Relaxed crystal structures

La3IrO7 (Cmcm), relaxed in r2SCAN:
{"group": "Cmcm", "cell": {"a": 11.26, "b": 7.448, "c": 7.61}, "sites": [["La", "4a", 0, 0, 0], ["La", "8g", 0.2209, 0.3153, 0.25], ["Ir", "4b", 0, 0.5, 0], ["O", "4c", 0, 0.4112, 0.25], ["O", "8g", 0.13, 0.0309, 0.25], ["O", "16h", 0.1249, 0.3198, 0.5418]]}

Gd3RuO7 (Cmc21), relaxed in r2SCAN:
{"group": "Cmc2_1", "cell": {"a": 10.626, "b": 7.397, "c": 7.38}, "sites": [["Gd", "4a", 0, 0.0333, 0], ["Gd", "8b", 0.2247, 0.2984, 0.2572], ["Ru", "4a", 0, 0.4988, 0.5088], ["O", "4a", 0, 0.416, 0.2586], ["O", "8b", 0.1255, 0.3062, 0.9695], ["O", "8b", 0.1304, 0.3254, 0.5485], ["O", "8b", 0.1327, 0.0243, 0.2569]]}

CoSc3O7 (Amm2), relaxed in r2SCAN:
{"group": "Amm2", "cell": {"a": 6.805, "b": 9.661, "c": 7.005}, "sites": [["Co", "4c", 0.2475, 0, 0], ["Sc", "4c", 0.2557, 0, 0.4468], ["Sc", "4d", 0, 0.229, 0.2127], ["Sc", "4e", 0.5, 0.2189, 0.786], ["O", "2a", 0, 0, 0.0944], ["O", "2b", 0.5, 0, 0.9088], ["O", "4d", 0, 0.1342, 0.4822], ["O", "4e", 0.5, 0.1372, 0.5164], ["O", "8f", 0.211, 0.1354, 0.8341], ["O", "8f", 0.2855, 0.1286, 0.1985]]}

La3CoO7 (Cmcm), relaxed in r2SCAN:
{"group": "Cmcm", "cell": {"a": 11.314, "b": 7.207, "c": 7.455}, "sites": [["La", "4a", 0, 0, 0], ["La", "8g", 0.2102, 0.3418, 0.25], ["Co", "4b", 0, 0.5, 0], ["O", "4c", 0, 0.4177, 0.25], ["O", "8g", 0.131, 0.04, 0.25], ["O", "16h", 0.118, 0.327, 0.5445]]}

La3CoO7 (Cmcm), relaxed in r2SCANh:
{"group": "Cmcm", "cell": {"a": 11.289, "b": 7.199, "c": 7.459}, "sites": [["La", "4a", 0, 0, 0], ["La", "8g", 0.2108, 0.3407, 0.25], ["Co", "4b", 0, 0.5, 0], ["O", "4c", 0, 0.4189, 0.25], ["O", "8g", 0.131, 0.0397, 0.25], ["O", "16h", 0.1176, 0.3277, 0.5434]]}

Sc3IrO7 (Pm), relaxed in r2SCAN:
{"group": "Pm", "cell": {"a": 6.06, "b": 6.971, "c": 6.166, "beta": 108.68}, "sites": [["Sc", "1a", 0, 0, 0], ["Sc", "1a", 0.4573, 0, 0.4762], ["Sc", "1b", 0.4623, 0.5, 0.5312], ["Sc", "1b", 0.9258, 0.5, 0.9939], ["Sc", "2c", 0.9383, 0.2494, 0.4714], ["Ir", "2c", 0.4615, 0.2501, 0.0008], ["O", "1a", 0.0959, 0, 0.3547], ["O", "1a", 0.387, 0, 0.0953], ["O", "1a", 0.8341, 0, 0.6354], ["O", "1b", 0.0867, 0.5, 0.36], ["O", "1b", 0.54, 0.5, 0.9089], ["O", "1b", 0.8292, 0.5, 0.644], ["O", "2c", 0.1391, 0.2826, 0.9447], ["O", "2c", 0.3808, 0.2204, 0.6692], ["O", "2c", 0.5534, 0.2802, 0.3382], ["O", "2c", 0.7932, 0.2182, 0.078]]}

La3TaO7 (Cmcm), relaxed in r2SCAN:
{"group": "Cmcm", "cell": {"a": 11.199, "b": 7.579, "c": 7.778}, "sites": [["La", "4a", 0, 0, 0], ["La", "8g", 0.227, 0.2982, 0.25], ["Ta", "4b", 0, 0.5, 0], ["O", "4c", 0, 0.4375, 0.25], ["O", "8g", 0.1301, 0.0246, 0.25], ["O", "16h", 0.1242, 0.315, 0.533]]}

Sc3TaO7 (Amm2), relaxed in r2SCAN:
{"group": "Amm2", "cell": {"a": 7.09, "b": 10.04, "c": 7.17}, "sites": [["Ta", "4c", 0.247, 0, 0], ["Sc", "4c", 0.255, 0, 0.4536], ["Sc", "4d", 0, 0.2322, 0.2312], ["Sc", "4e", 0.5, 0.2319, 0.7806], ["O", "2a", 0, 0, 0.1158], ["O", "2b", 0.5, 0, 0.9068], ["O", "4d", 0, 0.1334, 0.4846], ["O", "4e", 0.5, 0.1372, 0.5272], ["O", "8f", 0.2054, 0.1422, 0.8315], ["O", "8f", 0.2925, 0.1281, 0.2142]]}

Sc3TaO7 (C2221), relaxed in r2SCAN:
{"group": "C222_1", "cell": {"a": 7.227, "b": 10.016, "c": 7.079}, "sites": [["Sc", "4a", 0.0466, 0, 0], ["Sc", "8c", 0.2302, 0.2649, 0.2396], ["Ta", "4a", 0.5034, 0, 0], ["O", "4b", 0, 0.1453, 0.25], ["O", "4b", 0, 0.417, 0.25], ["O", "4b", 0, 0.8743, 0.25], ["O", "8c", 0.1805, 0.367, 0.943], ["O", "8c", 0.2148, 0.3749, 0.5269]]}

Y3TaO7 (C2221), relaxed in r2SCAN:
{"group": "C222_1", "cell": {"a": 7.505, "b": 10.491, "c": 7.431}, "sites": [["Y", "4a", 0.0324, 0, 0], ["Y", "8c", 0.2328, 0.2675, 0.242], ["Ta", "4a", 0.5018, 0, 0], ["O", "4b", 0, 0.1396, 0.25], ["O", "4b", 0, 0.433, 0.25], ["O", "4b", 0, 0.8712, 0.25], ["O", "8c", 0.1804, 0.3717, 0.9575], ["O", "8c", 0.2046, 0.3772, 0.5245]]}
